Relaxed surfaces of Cs3AsTe3 (P21/m)

Miller indices refer to the conventional cell with roughly a = 6.2 Å, b = 12.5 Å, c = 7.9 Å, beta = 94.7°. A slab's termination, or an adsorbate's site, needn't be the most stable one. Unless it was free, the lattice is the bulk crystal's, which may come from another functional.

A (001) slab (4 As, 12 Cs and 12 Te atoms), relaxed in r2SCAN+rVV10:
28
Lattice="6.2038 0 0 0 12.4551 0 0 0 32.2934" pbc="T T F"
Cs 1.718 9.341 8.243
Te 4.843 7.258 9.37
Te 4.843 11.425 9.37
Cs 1.662 0.644 10.935
Cs 1.662 5.583 10.935
As 4.941 9.341 10.93
Te 1.205 9.341 11.979
Te 4.933 3.114 12.443
As 1.188 3.114 13.443
Cs 4.542 6.827 13.486
Cs 4.542 11.856 13.486
Te 1.412 1.043 15.015
Te 1.412 5.185 15.015
Cs 0.939 9.341 16.034
Cs 4.458 3.114 16.259
Te 3.984 7.27 17.278
Te 3.984 11.413 17.278
Cs 0.854 0.599 18.808
Cs 0.854 5.628 18.808
As 4.209 9.341 18.851
Te 0.463 9.341 19.851
Te 4.191 3.114 20.315
As 0.455 3.114 21.363
Cs 3.734 6.872 21.358
Cs 3.734 11.811 21.358
Te 0.553 1.031 22.923
Te 0.553 5.197 22.923
Cs 3.678 3.114 24.051

A (001) slab (4 As, 12 Cs and 12 Te atoms), relaxed in r2SCAN+rVV10:
28
Lattice="6.2038 0 0 0 12.4551 0 0 0 31.7596" pbc="T T F"
Te 5.794 3.114 8.199
As 2.026 3.114 9.124
Cs 5.243 6.515 9.223
Cs 5.243 12.167 9.223
Te 2.145 1.045 10.798
Te 2.145 5.182 10.798
Cs 5.218 3.114 12.032
Cs 1.735 9.341 11.999
Te 4.809 7.29 13.064
Te 4.809 11.393 13.064
Cs 1.679 0.615 14.584
Cs 1.679 5.613 14.584
As 5.016 9.341 14.658
Te 1.274 9.341 15.711
Te 4.929 3.114 16.048
As 1.188 3.114 17.101
Cs 4.525 6.842 17.175
Cs 4.525 11.84 17.175
Te 1.395 1.062 18.695
Te 1.395 5.166 18.695
Cs 0.986 9.341 19.727
Cs 4.469 3.114 19.761
Te 4.059 7.273 20.962
Te 4.059 11.41 20.962
Cs 0.961 0.288 22.536
Cs 0.961 5.94 22.536
As 4.178 9.341 22.636
Te 0.41 9.341 23.561

A (100) slab (4 As, 12 Cs and 12 Te atoms), relaxed in r2SCAN+rVV10:
28
Lattice="7.9051 0 0 0 12.4551 0 0 0 25.894" pbc="T T F"
Cs 1.045 0.557 8.186
Cs 1.045 5.671 8.186
Te 4.894 1.012 8.33
Te 4.894 5.215 8.33
As 6.406 3.114 8.39
Cs 4.104 9.341 8.51
Te 0.139 9.341 8.711
Te 7.499 3.114 10.845
As 1.002 9.341 11.21
Cs 3.588 3.114 11.303
Cs 6.391 6.768 11.437
Te 2.571 7.275 11.381
Te 2.571 11.408 11.381
Cs 6.391 11.914 11.437
Cs 0.88 0.541 14.457
Te 4.7 1.047 14.513
Te 4.7 5.181 14.513
Cs 0.88 5.687 14.457
Cs 3.683 9.341 14.591
As 6.269 3.114 14.684
Te 7.677 9.341 15.049
Te 7.132 3.114 17.183
Cs 3.167 3.114 17.384
As 0.865 9.341 17.504
Te 2.377 7.24 17.564
Te 2.377 11.443 17.564
Cs 6.226 6.785 17.708
Cs 6.226 11.898 17.708

A (011) slab (4 As, 12 Cs and 12 Te atoms), relaxed in r2SCAN+rVV10:
28
Lattice="6.2038 0 0 -0.8077 14.7298 0 0 0 28.1631" pbc="T T F"
Cs 5.155 1.917 8.33
Te 4.876 8.042 8.846
Cs 1.733 5.683 9.178
Cs 1.681 10.407 9.224
Te 4.894 13.179 9.321
As 1.139 13.82 10.054
Te 2.063 1.698 10.379
Te 4.801 4.625 11.187
As 4.973 7.234 11.309
Te 1.225 7.807 12.207
Cs 4.499 10.689 12.187
Te 1.367 12.908 12.508
Cs 5.202 0.511 12.566
Cs 1.66 4.064 13.382
Cs 4.544 6.468 14.781
Cs 1.002 10.021 15.597
Te 4.029 12.353 15.656
Te 4.979 2.724 15.956
Cs 0.897 14.573 15.976
As 1.231 3.298 16.854
Te 1.403 5.907 16.976
Te 4.141 8.833 17.784
As 4.257 11.441 18.109
Te 0.502 12.083 18.842
Cs 4.523 0.124 18.939
Cs 4.47 4.849 18.985
Te 1.328 2.49 19.318
Cs 1.049 8.615 19.833

A (110) slab (4 As, 12 Cs and 12 Te atoms), relaxed in r2SCAN+rVV10:
28
Lattice="7.9051 0 0 0.6339 13.9002 0 0 0 27.0642" pbc="T T F"
Cs 4.586 11.765 8.289
Te 0.7 11.468 8.379
Cs 7.154 7.961 9.222
Cs 1.135 1.085 9.513
Te 5.019 1.601 9.801
Te 3.264 8.46 9.858
As 1.648 10.366 10.592
As 6.666 3.368 10.774
Te 5.264 5.459 11.404
Te 3.166 12.18 11.723
Cs 7.033 12.626 11.914
Cs 1.464 5.736 12.027
Te 7.603 2.303 13.031
Cs 3.722 2.242 13.384
Cs 4.183 8.918 13.68
Te 8.207 8.858 14.033
Cs 6.441 5.424 15.037
Cs 1.506 12.434 15.15
Te 5.373 12.881 15.341
Te 2.641 5.702 15.661
As 1.239 7.792 16.29
As 6.257 0.794 16.472
Te 4.641 2.7 17.206
Te 2.886 9.559 17.264
Cs 6.77 10.075 17.552
Cs 0.751 3.2 17.842
Te 7.839 13.592 18.685
Cs 3.952 13.296 18.775
